Relaxed crystal structures

Pt2Zn11 (I-43m), no spin, relaxed in r2SCAN:
{"group": "I-43m", "cell": {"a": 9.03}, "sites": [["Zn", "8c", 0.1092, 0.1092, 0.1092], ["Pt", "8c", 0.8266, 0.8266, 0.8266], ["Zn", "12e", 0.3575, 0, 0], ["Zn", "24g", 0.3129, 0.3129, 0.0375]]}

Zn3WN4 (Pmn21), no spin, relaxed in r2SCAN:
{"group": "Pmn2_1", "cell": {"a": 6.514, "b": 5.634, "c": 5.308}, "sites": [["Zn", "4b", 0.2513, 0.3324, 0.99], ["Zn", "2a", 0, 0.8324, 0.9892], ["W", "2a", 0, 0.17, 0.4892], ["N", "2a", 0, 0.1708, 0.8395], ["N", "2a", 0, 0.8566, 0.373], ["N", "4b", 0.2365, 0.3265, 0.3734]]}
